Relaxed structures from a DFT study of gaseous NbMe2; name: dimethylniobium

They can include metastable forms and fragments. An ion may have rearranged or come apart. Learned potentials proposed many of the starting structures.

The neutral form of NbMe2 (2 C, 6 H and 1 Nb atoms, quartet), relaxed in ωB97X-D3(BJ):
9
pbc="F F F"
Nb 0.053 0.914 0.169
C 0.911 0.239 -1.687
H 0.51 0.846 -2.513
H 1.991 0.458 -1.63
H 0.792 -0.818 -1.941
C -0.914 -0.279 1.68
H -0.917 -1.362 1.533
H -1.962 0.063 1.728
H -0.465 -0.06 2.661

The cation of NbMe2 (2 C, 6 H and 1 Nb atoms, charge +1, triplet), relaxed in ωB97X-D3(BJ):
9
pbc="F F F"
Nb 0.711 0.179 0.882
C 1.182 -0.976 -0.766
H 1.401 -1.993 -0.404
H 2.091 -0.551 -1.221
H 0.39 -1.024 -1.519
C -1.192 0.973 0.753
H -1.094 2.07 0.787
H -1.753 0.634 1.638
H -1.735 0.687 -0.151

The anion of NbMe2 (2 C, 6 H and 1 Nb atoms, charge -1, quintet), relaxed in ωB97X-D3(BJ):
9
pbc="F F F"
Nb 0.032 1.132 0.187
C 0.776 0.262 -1.733
H 1.158 1.082 -2.368
H 1.609 -0.447 -1.599
H -0.006 -0.251 -2.316
C -0.777 -0.268 1.732
H -0.032 -0.992 2.1
H -1.656 -0.839 1.39
H -1.104 0.321 2.607
